Relaxed structures from a DFT study of the aqueous cleavage of the Si-O bond of Si(OSiH3)2(SiH3)-OSiH3 (a cluster model of silicon's native oxide) by OH⁻; 3 further explicit waters

They can include metastable forms and fragments. Learned potentials proposed many of the starting structures.

The reactants' complex (19 H, 7 O and 5 Si atoms, charge -1, singlet), relaxed in B3LYP-D4 in a continuum of water:
31
pbc="F F F"
Si -1.052 2.839 0.111
O -0.792 1.306 -0.471
Si -1.081 -0.26 -0.086
Si -1.051 -1.609 -1.991
O 0.071 -0.703 0.996
Si 0.593 -1.995 1.896
O -2.542 -0.363 0.63
Si -3.522 -0.148 1.939
O 3.113 -1.886 -0.856
O 1.119 1.318 -2.758
O 2.164 1.472 1.156
O 3.096 0.698 -1.167
H -0.034 3.726 -0.49
H -2.41 3.279 -0.285
H -0.943 2.84 1.588
H -1.757 -0.933 -3.108
H 0.344 -1.911 -2.399
H -1.744 -2.887 -1.681
H -0.342 -2.211 3.025
H 0.63 -3.207 1.045
H 1.941 -1.673 2.406
H -2.911 -0.78 3.132
H -4.827 -0.778 1.641
H -3.703 1.304 2.182
H 2.287 -2.189 -1.261
H 1.915 1.091 -2.169
H 0.388 1.413 -2.126
H 1.416 0.863 1.259
H 2.562 1.205 0.263
H 3.957 1.057 -1.425
H 3.118 -0.877 -0.996

The products' complex (19 H, 7 O and 5 Si atoms, charge -1, singlet), relaxed in B3LYP-D4 in a continuum of water:
31
pbc="F F F"
Si 2.208 1.808 -0.135
O 1.198 1.142 0.981
Si -0.035 0.052 1.174
Si -0.89 0.38 3.327
O 0.678 -1.444 1.108
Si 2.106 -2.21 1.388
O -0.588 -0.912 -2.218
Si 0.435 -2.201 -2.273
O -1.139 0.183 0.029
O -3.717 -0.331 0.518
O -1.56 2.613 -0.99
O -0.271 1.666 -3.309
H 3.518 2.053 0.514
H 1.654 3.096 -0.616
H 2.392 0.892 -1.287
H -1.902 -0.659 3.665
H 0.182 0.317 4.359
H -1.552 1.709 3.443
H 2.323 -2.362 2.849
H 2.05 -3.548 0.758
H 3.233 -1.434 0.814
H 1.796 -1.857 -1.786
H 0.529 -2.614 -3.694
H -0.073 -3.342 -1.467
H -0.818 -0.499 -1.308
H -4.012 0.386 1.097
H -2.752 -0.14 0.353
H -2.516 2.708 -1.113
H -1.441 1.714 -0.57
H -0.725 2.114 -2.56
H -0.31 0.721 -3.049

An intermediate (19 H, 7 O and 5 Si atoms, charge -1, singlet), relaxed in B3LYP-D4 in a continuum of water:
31
pbc="F F F"
Si -0.642 -0.788 3.141
O -0.281 -1.08 1.586
Si 0.399 -0.293 0.148
Si -1.336 -1.297 -1.074
O 1.864 -1.114 0.34
Si 2.318 -2.364 1.301
O 1.095 0.509 -1.322
Si 2.513 0.165 -2.066
O 0.228 1.231 0.885
O -3.037 2.226 -1.457
O -0.507 2.233 -2.637
O -2.318 2.218 1.254
H 0.414 -0.014 3.85
H -0.807 -2.085 3.853
H -1.918 -0.031 3.281
H -1.177 -2.783 -1.035
H -2.674 -1.022 -0.471
H -1.44 -0.937 -2.518
H 1.458 -3.558 1.109
H 3.706 -2.719 0.909
H 2.327 -2.003 2.742
H 2.565 0.995 -3.302
H 3.711 0.51 -1.256
H 2.62 -1.256 -2.487
H 0.608 1.936 0.34
H -2.151 2.212 -1.885
H -2.838 2.208 -0.494
H -0.57 1.895 -3.542
H 0.082 1.586 -2.165
H -2.805 1.577 1.794
H -1.408 1.842 1.178
